Relaxed structures from a DFT study of gaseous BeMe; name: methylberyllium

They can include metastable forms and fragments. An ion may have rearranged or come apart. Learned potentials proposed many of the starting structures.

The neutral form of BeMe (1 Be, 1 C and 3 H atoms, doublet), relaxed in ωB97X-D3(BJ):
5
pbc="F F F"
Be -0.278 -0.58 1.458
C 0.017 0.036 -0.09
H -0.804 0.678 -0.428
H 0.934 0.636 -0.114
H 0.131 -0.769 -0.826

The cation of BeMe (1 Be, 1 C and 3 H atoms, charge +1, singlet), relaxed in ωB97X-D3(BJ):
5
pbc="F F F"
Be 1.157 0.62 -0.81
C -0.084 -0.045 0.059
H 0.152 -1.088 0.292
H -0.22 0.515 0.989
H -1.006 -0.003 -0.53

The anion of BeMe (1 Be, 1 C and 3 H atoms, charge -1, singlet), relaxed in ωB97X-D3(BJ):
5
pbc="F F F"
Be -0.257 -0.598 1.496
C 0.017 0.041 -0.101
H -0.819 0.682 -0.422
H 0.937 0.646 -0.134
H 0.122 -0.77 -0.839
